Relaxed structures from a DFT study of In on Si's site at the Si core of the basal 30° Shockley partial in SiC (P63mc)

They can include metastable forms and reference structures, such as a clean host or a free molecule. Learned potentials proposed many of the starting structures, and made any amorphous part.

The defect in the perfect supercell (C448InSi447, charge -1), relaxed in r2SCAN:
896
Lattice="18.6574 -20.1532 -1.5388 18.6574 20.1532 1.5388 0 0 12.3107" pbc="T T T"
Si 17.769 -17.621 -0.001
C 17.767 -15.726 -0.001
Si 15.992 -15.112 0
Si 21.326 -15.11 -0.001
C 15.991 -13.222 0
C 21.324 -13.22 0
Si 14.215 -12.595 0
Si 19.546 -12.592 0
Si 24.877 -12.594 0
C 14.215 -10.699 0
C 19.546 -10.697 0
C 24.876 -10.699 0
Si 10.662 -10.078 0
Si 15.992 -10.076 0
Si 21.323 -10.076 0
Si 26.653 -10.077 0
C 10.664 -8.19 -0.001
C 15.993 -8.187 0
C 21.323 -8.187 0
C 26.652 -8.189 0
Si 7.112 -7.561 -0.002
Si 12.44 -7.558 0
Si 17.77 -7.557 0
Si 23.1 -7.557 0
Si 28.43 -7.558 0
C 7.121 -5.668 -0.003
C 12.443 -5.663 -0.001
C 17.771 -5.662 0
C 23.099 -5.662 0
C 28.427 -5.664 0
Si 5.343 -5.043 -0.001
Si 10.666 -5.04 -0.001
Si 15.994 -5.039 0
Si 21.323 -5.039 0
Si 26.652 -5.04 0
Si 31.984 -5.039 -0.001
C 5.377 -3.154 -0.02
C 10.67 -3.152 -0.001
C 15.995 -3.151 0
C 21.322 -3.15 0
C 26.65 -3.151 0
C 31.976 -3.151 -0.001
Si 3.597 -2.532 0.001
Si 8.892 -2.521 -0.002
Si 14.218 -2.52 0
Si 19.547 -2.519 0
Si 24.875 -2.52 0
Si 30.204 -2.521 0
C 3.558 -0.624 0.004
C 8.889 -0.625 -0.001
C 14.218 -0.625 0
C 19.546 -0.625 0
C 24.875 -0.625 0
C 30.204 -0.625 0
C 35.539 -0.625 -0.004
Si 5.33 -0.002 0
Si 10.663 -0.002 -0.001
Si 15.993 -0.002 0
Si 21.323 -0.001 0
Si 26.653 -0.001 0
Si 31.985 -0.003 0
C 18.544 16.923 1.35
Si 18.656 -20.109 1.54
Si 20.434 -17.622 1.538
C 15.103 -15.737 1.539
C 20.435 -15.726 1.54
Si 18.656 -15.11 1.54
C 13.326 -13.226 1.539
C 18.657 -13.22 1.539
C 23.99 -13.222 1.54
Si 16.88 -12.593 1.539
Si 22.212 -12.593 1.539
C 11.551 -10.702 1.539
C 16.881 -10.698 1.539
C 22.212 -10.698 1.539
Si 13.327 -10.077 1.538
Si 18.658 -10.076 1.539
Si 23.988 -10.076 1.539
C 8 -8.193 1.538
C 13.329 -8.188 1.539
C 18.658 -8.187 1.539
C 23.988 -8.188 1.539
C 29.317 -8.19 1.538
Si 9.776 -7.559 1.538
Si 15.105 -7.557 1.539
Si 20.435 -7.557 1.539
Si 25.765 -7.558 1.538
C 9.781 -5.665 1.538
C 15.107 -5.663 1.539
C 20.435 -5.662 1.539
C 25.763 -5.663 1.538
C 31.092 -5.664 1.538
Si 8.003 -5.042 1.538
Si 13.33 -5.04 1.539
Si 18.658 -5.039 1.539
Si 23.988 -5.039 1.539
Si 29.318 -5.04 1.538
C 8.012 -3.153 1.538
C 13.332 -3.151 1.539
C 18.659 -3.15 1.539
C 23.986 -3.15 1.538
C 29.313 -3.151 1.538
Si 6.233 -2.524 1.538
Si 11.554 -2.521 1.538
Si 16.882 -2.52 1.539
Si 22.211 -2.519 1.538
Si 27.54 -2.52 1.538
Si 32.875 -2.522 1.538
C 6.225 -0.626 1.538
C 11.553 -0.625 1.538
C 16.882 -0.625 1.539
C 22.211 -0.625 1.539
C 27.54 -0.625 1.538
C 32.871 -0.625 1.538
C 0.889 -0.384 1.538
Si 2.67 0.043 1.538
Si 7.997 -0.002 1.538
Si 13.328 -0.002 1.538
Si 18.658 -0.001 1.539
Si 23.988 -0.001 1.538
Si 29.318 -0.002 1.538
Si 34.656 -0.008 1.538
C 2.689 1.931 1.538
C 7.999 1.888 1.538
C 13.329 1.887 1.539
C 18.658 1.886 1.539
C 23.988 1.887 1.538
C 29.318 1.888 1.538
C 34.65 1.889 1.538
Si 4.453 2.537 1.538
Si 9.774 2.518 1.538
Si 15.104 2.518 1.539
Si 20.435 2.518 1.539
Si 25.765 2.518 1.538
Si 31.097 2.518 1.538
C 4.452 4.43 1.538
C 9.775 4.413 1.539
C 15.104 4.411 1.539
C 20.435 4.412 1.538
C 25.765 4.412 1.538
C 31.096 4.414 1.538
Si 7.997 5.037 1.538
Si 13.327 5.036 1.539
Si 18.658 5.036 1.539
Si 23.989 5.036 1.538
Si 29.32 5.036 1.538
C 7.997 6.927 1.538
C 13.326 6.923 1.539
C 18.658 6.923 1.538
C 23.989 6.924 1.538
C 29.319 6.925 1.538
Si 11.55 7.556 1.539
Si 16.881 7.556 1.539
Si 22.212 7.556 1.538
Si 27.543 7.556 1.538
C 16.88 9.447 1.538
C 22.213 9.448 1.538
C 27.543 9.45 1.538
C 11.549 9.45 1.539
Si 13.326 10.074 1.538
Si 18.658 10.075 1.538
Si 23.991 10.071 1.536
C 13.325 11.962 1.538
C 18.656 11.959 1.536
C 23.995 11.953 1.534
Si 15.104 12.594 1.538
Si 20.434 12.599 1.538
C 15.1 14.487 1.537
C 20.434 14.489 1.539
Si 18.638 15.099 1.508
Si 16.86 17.62 1.504
C 18.646 -18.222 1.557
Si 17.764 -17.616 3.085
C 17.764 -15.722 3.084
Si 15.99 -15.11 3.079
Si 21.323 -15.112 3.078
C 15.99 -13.221 3.078
C 21.324 -13.222 3.078
Si 14.215 -12.594 3.077
Si 19.546 -12.593 3.078
Si 24.877 -12.594 3.078
C 14.215 -10.699 3.077
C 19.546 -10.697 3.078
C 24.877 -10.699 3.078
Si 10.662 -10.078 3.078
Si 15.992 -10.076 3.078
Si 21.323 -10.076 3.078
Si 26.653 -10.077 3.078
C 10.664 -8.19 3.078
C 15.993 -8.187 3.078
C 21.323 -8.187 3.077
C 26.652 -8.189 3.077
Si 7.112 -7.561 3.078
Si 12.44 -7.558 3.078
Si 17.77 -7.557 3.077
Si 23.1 -7.557 3.077
Si 28.43 -7.558 3.077
C 7.121 -5.668 3.08
C 12.443 -5.664 3.078
C 17.771 -5.662 3.077
C 23.099 -5.662 3.077
C 28.427 -5.664 3.077
Si 5.343 -5.043 3.077
Si 10.666 -5.04 3.078
Si 15.994 -5.039 3.078
Si 21.323 -5.039 3.077
Si 26.652 -5.04 3.077
Si 31.984 -5.039 3.077
C 5.377 -3.154 3.096
C 10.67 -3.152 3.078
C 15.995 -3.15 3.077
C 21.322 -3.15 3.077
C 26.65 -3.151 3.077
C 31.976 -3.151 3.077
Si 3.597 -2.532 3.075
Si 8.892 -2.521 3.079
Si 14.218 -2.52 3.078
Si 19.547 -2.519 3.077
Si 24.875 -2.52 3.077
Si 30.204 -2.521 3.076
C 3.558 -0.624 3.073
C 8.889 -0.625 3.078
C 14.218 -0.625 3.077
C 19.546 -0.625 3.077
C 24.875 -0.625 3.077
C 30.204 -0.625 3.077
C 35.539 -0.625 3.08
Si 5.33 -0.002 3.076
Si 10.663 -0.002 3.077
Si 15.993 -0.002 3.077
Si 21.323 -0.001 3.077
Si 26.653 -0.001 3.077
Si 31.985 -0.003 3.077
C 5.336 1.892 3.077
C 10.664 1.887 3.078
C 15.993 1.886 3.077
C 21.323 1.887 3.077
C 26.653 1.887 3.077
C 31.983 1.888 3.077
Si 7.109 2.519 3.078
Si 12.439 2.518 3.078
Si 17.77 2.518 3.077
Si 23.1 2.518 3.077
Si 28.431 2.518 3.077
Si 33.763 2.518 3.077
C 7.111 4.415 3.078
C 12.439 4.412 3.078
C 17.769 4.411 3.077
C 23.1 4.412 3.077
C 28.43 4.413 3.077
Si 5.334 5.042 3.078
Si 10.662 5.036 3.078
Si 15.992 5.036 3.077
Si 21.323 5.037 3.077
Si 26.654 5.036 3.077
Si 31.985 5.037 3.077
C 10.661 6.925 3.077
C 15.992 6.923 3.077
C 21.323 6.923 3.077
C 26.654 6.924 3.077
Si 8.884 7.557 3.078
Si 14.215 7.556 3.077
Si 19.546 7.556 3.077
Si 24.877 7.555 3.077
Si 30.208 7.557 3.077
C 14.214 9.449 3.077
C 19.547 9.448 3.077
C 24.879 9.448 3.077
C 8.884 9.452 3.077
Si 10.661 10.075 3.077
Si 15.992 10.075 3.077
Si 21.324 10.076 3.077
Si 26.654 10.074 3.077
C 15.991 11.96 3.077
C 21.327 11.96 3.077
Si 12.438 12.595 3.077
Si 17.769 12.598 3.077
Si 23.113 12.581 3.077
C 17.767 14.487 3.077
C 23.132 14.455 3.077
Si 15.995 15.117 3.077
Si 21.361 15.1 3.077
C 21.551 16.923 3.077
C 15.99 17.004 3.077
In 19.549 17.639 3.077
C 18.654 -18.26 4.617
Si 20.433 -17.635 4.614
C 15.101 -15.737 4.617
C 20.433 -15.736 4.616
Si 18.657 -15.11 4.618
C 13.326 -13.226 4.616
C 18.659 -13.22 4.618
C 23.989 -13.226 4.616
Si 16.881 -12.594 4.616
Si 22.212 -12.594 4.617
C 11.551 -10.702 4.616
C 16.881 -10.698 4.616
C 22.212 -10.699 4.616
Si 13.327 -10.077 4.616
Si 18.658 -10.075 4.616
Si 23.988 -10.076 4.616
C 8 -8.192 4.618
C 13.329 -8.189 4.617
C 18.658 -8.187 4.616
C 23.987 -8.188 4.616
C 29.316 -8.19 4.616
Si 9.776 -7.559 4.617
Si 15.105 -7.557 4.616
Si 20.435 -7.557 4.616
Si 25.764 -7.558 4.616
C 9.781 -5.665 4.618
C 15.107 -5.663 4.617
C 20.435 -5.662 4.616
C 25.763 -5.663 4.616
C 31.091 -5.665 4.616
Si 8.003 -5.04 4.618
Si 13.33 -5.039 4.617
Si 18.659 -5.039 4.616
Si 23.987 -5.039 4.616
Si 29.316 -5.04 4.616
C 8.016 -3.151 4.623
C 13.332 -3.151 4.617
C 18.659 -3.15 4.616
C 23.986 -3.15 4.616
C 29.312 -3.151 4.615
Si 6.24 -2.521 4.623
Si 11.555 -2.52 4.617
Si 16.883 -2.52 4.616
Si 22.211 -2.519 4.616
Si 27.539 -2.52 4.616
Si 32.854 -2.522 4.626
C 0.884 -0.624 4.613
C 6.226 -0.624 4.617
C 11.554 -0.625 4.616
C 16.882 -0.625 4.616
C 22.21 -0.625 4.616
C 27.539 -0.625 4.616
C 32.867 -0.624 4.618
Si 2.663 -0.008 4.61
Si 7.998 -0.001 4.617
Si 13.328 -0.002 4.616
Si 18.658 -0.001 4.616
Si 23.988 -0.001 4.616
Si 29.318 -0.002 4.616
Si 34.651 -0.003 4.615
C 2.665 1.889 4.614
C 8 1.889 4.617
C 13.329 1.887 4.616
C 18.658 1.886 4.616
C 23.988 1.887 4.616
C 29.317 1.888 4.616
C 34.646 1.892 4.619
Si 4.441 2.518 4.614
Si 9.774 2.518 4.617
Si 15.104 2.518 4.616
Si 20.435 2.518 4.616
Si 25.765 2.518 4.616
Si 31.096 2.518 4.616
C 4.443 4.417 4.615
C 9.775 4.413 4.617
C 15.104 4.412 4.616
C 20.435 4.412 4.616
C 25.765 4.412 4.616
C 31.095 4.414 4.616
Si 7.997 5.037 4.617
Si 13.327 5.036 4.616
Si 18.658 5.036 4.616
Si 23.988 5.036 4.616
Si 29.319 5.036 4.616
C 7.997 6.927 4.617
C 13.326 6.923 4.616
C 18.658 6.923 4.616
C 23.989 6.924 4.616
C 29.319 6.925 4.616
Si 11.55 7.556 4.616
Si 16.881 7.556 4.616
Si 22.212 7.556 4.616
Si 27.543 7.556 4.616
C 16.88 9.448 4.616
C 22.213 9.448 4.616
C 27.543 9.45 4.617
C 11.549 9.45 4.616
Si 13.326 10.074 4.616
Si 18.658 10.075 4.616
Si 23.991 10.071 4.618
C 13.325 11.962 4.616
C 18.656 11.96 4.618
C 23.995 11.953 4.62
Si 15.104 12.594 4.616
Si 20.434 12.599 4.615
C 15.1 14.487 4.617
C 20.434 14.489 4.614
Si 18.638 15.099 4.646
Si 16.86 17.62 4.649
C 18.544 16.923 4.803
Si 17.769 -17.634 6.155
C 17.768 -15.735 6.155
Si 15.991 -15.115 6.155
Si 21.322 -15.116 6.155
C 15.992 -13.224 6.155
C 21.324 -13.224 6.155
Si 14.215 -12.596 6.155
Si 19.547 -12.592 6.155
Si 24.877 -12.596 6.155
C 14.216 -10.7 6.155
C 19.547 -10.697 6.155
C 24.876 -10.701 6.155
Si 10.662 -10.078 6.155
Si 15.993 -10.076 6.155
Si 21.324 -10.075 6.155
Si 26.653 -10.078 6.155
C 10.665 -8.19 6.156
C 15.993 -8.187 6.155
C 21.323 -8.187 6.155
C 26.651 -8.189 6.155
Si 7.109 -7.558 6.155
Si 12.44 -7.558 6.155
Si 17.77 -7.557 6.155
Si 23.1 -7.557 6.155
Si 28.429 -7.559 6.155
C 7.112 -5.664 6.155
C 12.443 -5.663 6.156
C 17.771 -5.662 6.155
C 23.099 -5.662 6.155
C 28.426 -5.664 6.154
Si 5.331 -5.038 6.153
Si 10.666 -5.04 6.156
Si 15.995 -5.039 6.155
Si 21.323 -5.039 6.155
Si 26.651 -5.039 6.154
Si 31.977 -5.041 6.157
C 5.337 -3.15 6.155
C 10.672 -3.151 6.157
C 15.996 -3.151 6.155
C 21.323 -3.15 6.155
C 26.648 -3.151 6.154
C 31.963 -3.153 6.161
Si 3.553 -2.521 6.15
Si 8.895 -2.52 6.158
Si 14.219 -2.52 6.155
Si 19.547 -2.519 6.155
Si 24.874 -2.52 6.154
Si 30.196 -2.521 6.158
C 3.556 -0.624 6.154
C 8.89 -0.625 6.156
C 14.218 -0.625 6.155
C 19.546 -0.625 6.155
C 24.874 -0.625 6.155
C 30.202 -0.625 6.156
C 35.535 -0.626 6.156
Si 0 -0.002 6.152
Si 5.33 -0.003 6.154
Si 10.664 -0.002 6.155
Si 15.993 -0.002 6.155
Si 21.323 -0.001 6.155
Si 26.652 -0.001 6.155
Si 31.982 -0.002 6.155
C 5.332 1.889 6.154
C 10.664 1.887 6.155
C 15.994 1.886 6.155
C 21.323 1.887 6.155
C 26.652 1.887 6.155
C 31.98 1.889 6.156
Si 7.107 2.518 6.155
Si 12.439 2.518 6.155
Si 17.77 2.518 6.155
Si 23.1 2.518 6.155
Si 28.43 2.518 6.155
Si 33.759 2.519 6.155
C 7.108 4.414 6.155
C 12.439 4.412 6.155
C 17.77 4.411 6.155
C 23.1 4.412 6.155
C 28.43 4.413 6.155
Si 5.33 5.037 6.155
Si 10.662 5.036 6.155
Si 15.992 5.036 6.155
Si 21.323 5.036 6.155
Si 26.654 5.036 6.155
Si 31.983 5.037 6.155
C 10.662 6.925 6.155
C 15.992 6.923 6.155
C 21.323 6.923 6.155
C 26.654 6.924 6.155
Si 8.885 7.557 6.155
Si 14.214 7.554 6.155
Si 19.547 7.555 6.155
Si 24.878 7.555 6.156
Si 30.207 7.557 6.155
C 14.212 9.446 6.155
C 19.547 9.447 6.154
C 24.879 9.447 6.157
C 8.884 9.451 6.155
Si 10.661 10.075 6.155
Si 15.99 10.07 6.155
Si 21.323 10.076 6.154
Si 26.655 10.074 6.156
C 15.985 11.952 6.156
C 21.324 11.961 6.155
Si 12.437 12.594 6.155
Si 17.762 12.58 6.164
Si 23.1 12.595 6.154
C 17.752 14.453 6.176
C 23.103 14.488 6.154
Si 15.985 15.109 6.162
Si 21.32 15.118 6.15
C 15.95 16.999 6.177
C 21.324 17.005 6.151
Si 19.523 17.62 6.181
C 18.654 -18.26 7.692
Si 20.433 -17.635 7.695
C 15.101 -15.737 7.693
C 20.434 -15.736 7.694
Si 18.657 -15.11 7.691
C 13.326 -13.226 7.694
C 18.659 -13.22 7.692
C 23.989 -13.226 7.693
Si 16.881 -12.594 7.694
Si 22.212 -12.594 7.693
C 11.551 -10.702 7.694
C 16.881 -10.698 7.694
C 22.212 -10.699 7.693
Si 13.328 -10.077 7.694
Si 18.658 -10.075 7.694
Si 23.988 -10.076 7.694
C 7.999 -8.19 7.694
C 13.329 -8.188 7.694
C 18.658 -8.186 7.694
C 23.987 -8.188 7.694
C 29.315 -8.191 7.694
Si 9.775 -7.558 7.694
Si 15.105 -7.557 7.694
Si 20.435 -7.557 7.694
Si 25.764 -7.558 7.694
C 9.777 -5.664 7.694
C 15.107 -5.663 7.694
C 20.435 -5.662 7.694
C 25.763 -5.663 7.694
C 31.086 -5.667 7.694
Si 7.998 -5.039 7.694
Si 13.331 -5.039 7.694
Si 18.659 -5.039 7.694
Si 23.987 -5.039 7.694
Si 29.313 -5.04 7.694
C 8.003 -3.15 7.694
C 13.334 -3.151 7.694
C 18.659 -3.15 7.694
C 23.986 -3.15 7.694
C 29.304 -3.152 7.694
Si 6.221 -2.52 7.693
Si 11.558 -2.52 7.694
Si 16.883 -2.52 7.694
Si 22.211 -2.519 7.694
Si 27.535 -2.52 7.694
Si 32.863 -2.523 7.693
C 0.888 -0.623 7.693
C 6.222 -0.624 7.693
C 11.555 -0.625 7.694
C 16.882 -0.625 7.694
C 22.21 -0.625 7.694
C 27.537 -0.625 7.694
C 32.868 -0.626 7.694
Si 2.665 -0.003 7.693
Si 7.997 -0.002 7.694
Si 13.329 -0.001 7.694
Si 18.658 -0.001 7.694
Si 23.987 -0.001 7.694
Si 29.316 -0.001 7.694
Si 34.649 -0.003 7.694
C 2.665 1.889 7.693
C 7.998 1.888 7.694
C 13.329 1.887 7.694
C 18.658 1.886 7.694
C 23.988 1.887 7.694
C 29.316 1.888 7.694
C 34.647 1.89 7.694
Si 4.441 2.517 7.694
Si 9.773 2.518 7.694
Si 15.105 2.518 7.694
Si 20.435 2.518 7.694
Si 25.765 2.518 7.694
Si 31.094 2.519 7.694
C 4.442 4.415 7.694
C 9.774 4.413 7.694
C 15.104 4.411 7.694
C 20.435 4.411 7.694
C 25.765 4.412 7.694
C 31.094 4.414 7.694
Si 7.996 5.036 7.694
Si 13.327 5.036 7.694
Si 18.658 5.036 7.694
Si 23.988 5.036 7.694
Si 29.319 5.037 7.694
C 7.996 6.926 7.694
C 13.326 6.923 7.694
C 18.658 6.922 7.694
C 23.989 6.923 7.694
C 29.319 6.926 7.694
Si 11.55 7.556 7.694
Si 16.881 7.554 7.694
Si 22.212 7.556 7.694
Si 27.542 7.556 7.694
C 11.548 9.449 7.694
C 16.88 9.446 7.694
C 22.213 9.449 7.694
C 27.544 9.45 7.694
Si 13.325 10.073 7.694
Si 18.659 10.07 7.695
Si 23.989 10.075 7.694
C 13.322 11.96 7.694
C 18.659 11.951 7.697
C 23.99 11.963 7.694
Si 15.1 12.591 7.694
Si 20.433 12.595 7.693
C 15.091 14.482 7.697
C 20.432 14.488 7.693
Si 18.65 15.11 7.697
C 18.652 16.999 7.722
Si 16.873 17.628 7.698
Si 17.764 -17.616 9.224
C 17.764 -15.722 9.226
Si 15.99 -15.11 9.231
Si 21.323 -15.112 9.232
C 15.99 -13.221 9.232
C 21.324 -13.222 9.231
Si 14.215 -12.594 9.233
Si 19.546 -12.593 9.232
Si 24.877 -12.594 9.232
C 14.215 -10.699 9.233
C 19.546 -10.697 9.232
C 24.876 -10.699 9.232
Si 10.662 -10.078 9.232
Si 15.992 -10.076 9.233
Si 21.323 -10.076 9.232
Si 26.653 -10.078 9.232
C 10.665 -8.19 9.232
C 15.993 -8.187 9.233
C 21.323 -8.187 9.233
C 26.652 -8.189 9.233
Si 7.109 -7.558 9.232
Si 12.44 -7.558 9.232
Si 17.77 -7.557 9.233
Si 23.1 -7.557 9.233
Si 28.429 -7.559 9.233
C 7.112 -5.664 9.232
C 12.443 -5.663 9.232
C 17.771 -5.662 9.233
C 23.099 -5.662 9.233
C 28.426 -5.664 9.233
Si 5.331 -5.038 9.233
Si 10.666 -5.04 9.232
Si 15.995 -5.039 9.233
Si 21.323 -5.039 9.233
Si 26.651 -5.039 9.233
Si 31.977 -5.041 9.23
C 5.337 -3.15 9.231
C 10.672 -3.151 9.23
C 15.996 -3.151 9.233
C 21.323 -3.15 9.233
C 26.648 -3.151 9.233
C 31.963 -3.153 9.226
Si 3.553 -2.521 9.236
Si 8.895 -2.52 9.229
Si 14.219 -2.52 9.233
Si 19.547 -2.519 9.233
Si 24.874 -2.52 9.233
Si 30.196 -2.521 9.229
C 3.556 -0.624 9.233
C 8.89 -0.625 9.231
C 14.218 -0.625 9.233
C 19.546 -0.625 9.233
C 24.874 -0.625 9.233
C 30.202 -0.625 9.232
C 35.535 -0.626 9.231
Si 0 -0.002 9.235
Si 5.33 -0.003 9.233
Si 10.664 -0.002 9.232
Si 15.993 -0.002 9.233
Si 21.323 -0.001 9.233
Si 26.652 -0.001 9.233
Si 31.982 -0.002 9.232
C 5.332 1.889 9.233
C 10.664 1.887 9.232
C 15.994 1.886 9.233
C 21.323 1.886 9.233
C 26.652 1.887 9.233
C 31.98 1.889 9.232
Si 7.107 2.518 9.233
Si 12.439 2.518 9.232
Si 17.77 2.518 9.233
Si 23.1 2.518 9.233
Si 28.43 2.518 9.233
Si 33.759 2.519 9.232
C 7.109 4.414 9.233
C 12.439 4.412 9.233
C 17.77 4.411 9.233
C 23.1 4.411 9.233
C 28.43 4.413 9.233
Si 5.33 5.037 9.233
Si 10.662 5.036 9.232
Si 15.993 5.035 9.233
Si 21.324 5.036 9.233
Si 26.654 5.037 9.233
Si 31.983 5.037 9.232
C 10.661 6.925 9.233
C 15.992 6.922 9.233
C 21.324 6.922 9.233
C 26.654 6.925 9.233
Si 8.884 7.556 9.232
Si 14.215 7.555 9.233
Si 19.547 7.553 9.233
Si 24.877 7.556 9.233
Si 30.208 7.557 9.233
C 14.213 9.448 9.233
C 19.548 9.443 9.232
C 24.878 9.45 9.232
C 8.883 9.451 9.232
Si 10.66 10.074 9.233
Si 15.992 10.072 9.232
Si 21.323 10.075 9.232
Si 26.654 10.075 9.233
C 15.989 11.957 9.232
C 21.324 11.962 9.232
Si 12.435 12.593 9.232
Si 17.768 12.589 9.232
Si 23.1 12.596 9.232
C 17.762 14.48 9.232
C 23.101 14.49 9.232
Si 15.986 15.109 9.232
Si 21.32 15.116 9.232
C 15.978 16.998 9.232
C 21.325 17.003 9.232
Si 19.541 17.63 9.232
C 18.652 16.999 10.741
Si 18.656 -20.109 10.769
C 18.646 -18.222 10.752
Si 20.434 -17.622 10.771
C 15.103 -15.737 10.771
C 20.435 -15.726 10.77
Si 18.656 -15.11 10.769
C 13.326 -13.226 10.772
C 18.657 -13.22 10.771
C 23.99 -13.222 10.77
Si 16.88 -12.593 10.771
Si 22.212 -12.593 10.771
C 11.551 -10.702 10.771
C 16.881 -10.698 10.772
C 22.212 -10.698 10.771
Si 13.327 -10.077 10.771
Si 18.658 -10.076 10.771
Si 23.988 -10.076 10.771
C 8 -8.192 10.77
C 13.329 -8.188 10.771
C 18.658 -8.187 10.772
C 23.988 -8.188 10.771
C 29.316 -8.19 10.772
Si 9.776 -7.559 10.771
Si 15.105 -7.557 10.771
Si 20.435 -7.557 10.772
Si 25.764 -7.558 10.772
C 9.781 -5.665 10.77
C 15.107 -5.663 10.771
C 20.435 -5.662 10.772
C 25.763 -5.663 10.772
C 31.09 -5.665 10.771
Si 8.003 -5.04 10.769
Si 13.33 -5.04 10.771
Si 18.659 -5.039 10.772
Si 23.987 -5.039 10.772
Si 29.316 -5.04 10.772
C 8.016 -3.151 10.764
C 13.332 -3.151 10.771
C 18.659 -3.15 10.772
C 23.986 -3.15 10.772
C 29.312 -3.151 10.772
Si 6.24 -2.521 10.763
Si 11.555 -2.52 10.771
Si 16.883 -2.52 10.772
Si 22.211 -2.519 10.772
Si 27.539 -2.52 10.772
Si 32.854 -2.522 10.76
C 0.884 -0.624 10.773
C 6.226 -0.624 10.77
C 11.554 -0.625 10.771
C 16.882 -0.625 10.772
C 22.21 -0.625 10.772
C 27.539 -0.625 10.772
C 32.867 -0.624 10.769
Si 2.663 -0.008 10.777
Si 7.998 -0.001 10.771
Si 13.328 -0.002 10.771
Si 18.658 -0.001 10.772
Si 23.988 -0.001 10.772
Si 29.318 -0.002 10.772
Si 34.651 -0.003 10.772
C 2.665 1.889 10.773
C 8 1.889 10.771
C 13.329 1.887 10.771
C 18.658 1.886 10.772
C 23.988 1.887 10.772
C 29.317 1.888 10.772
C 34.646 1.892 10.768
Si 4.441 2.518 10.773
Si 9.774 2.518 10.771
Si 15.104 2.518 10.772
Si 20.435 2.518 10.772
Si 25.765 2.518 10.772
Si 31.096 2.518 10.772
C 4.443 4.417 10.772
C 9.775 4.413 10.771
C 15.104 4.411 10.772
C 20.435 4.411 10.771
C 25.765 4.412 10.772
C 31.095 4.414 10.771
Si 7.997 5.037 10.771
Si 13.327 5.035 10.771
Si 18.658 5.036 10.772
Si 23.988 5.036 10.771
Si 29.319 5.037 10.772
C 7.997 6.926 10.771
C 13.326 6.923 10.771
C 18.658 6.922 10.772
C 23.989 6.923 10.771
C 29.319 6.925 10.771
Si 11.549 7.556 10.771
Si 16.881 7.554 10.771
Si 22.212 7.556 10.771
Si 27.543 7.556 10.771
C 11.548 9.449 10.771
C 16.88 9.446 10.771
C 22.213 9.449 10.771
C 27.544 9.45 10.771
Si 13.325 10.073 10.771
Si 18.659 10.069 10.77
Si 23.989 10.075 10.771
C 13.322 11.96 10.771
C 18.659 11.951 10.767
C 23.99 11.963 10.771
Si 15.1 12.591 10.77
Si 20.433 12.595 10.772
C 15.091 14.482 10.767
C 20.432 14.488 10.771
Si 18.65 15.11 10.767
Si 16.873 17.628 10.766
C 5.336 1.892 12.31
C 10.664 1.887 12.31
C 15.993 1.886 12.31
C 21.323 1.887 12.31
C 26.653 1.887 12.31
C 31.983 1.888 12.31
Si 7.109 2.519 12.309
Si 12.439 2.518 12.31
Si 17.77 2.518 12.311
Si 23.1 2.518 12.31
Si 28.431 2.518 12.311
Si 33.763 2.518 12.31
C 7.111 4.415 12.31
C 12.439 4.412 12.31
C 17.769 4.411 12.31
C 23.1 4.412 12.31
C 28.43 4.413 12.31
Si 5.334 5.042 12.309
Si 10.662 5.036 12.31
Si 15.992 5.036 12.311
Si 21.323 5.036 12.31
Si 26.654 5.036 12.31
Si 31.985 5.037 12.31
C 10.661 6.925 12.31
C 15.992 6.923 12.311
C 21.323 6.923 12.31
C 26.654 6.924 12.31
Si 8.884 7.557 12.31
Si 14.214 7.554 12.31
Si 19.547 7.555 12.31
Si 24.878 7.555 12.309
Si 30.208 7.557 12.31
C 14.212 9.446 12.31
C 19.547 9.447 12.31
C 24.879 9.447 12.308
C 8.884 9.452 12.31
Si 10.661 10.075 12.31
Si 15.989 10.07 12.31
Si 21.323 10.076 12.31
Si 26.655 10.074 12.309
C 15.985 11.952 12.309
C 21.324 11.961 12.31
Si 12.437 12.594 12.31
Si 17.762 12.58 12.301
Si 23.1 12.595 12.311
C 17.752 14.453 12.288
C 23.103 14.488 12.311
Si 15.985 15.109 12.302
Si 21.32 15.118 12.314
C 15.95 16.999 12.287
C 21.324 17.005 12.313
Si 19.523 17.621 12.283
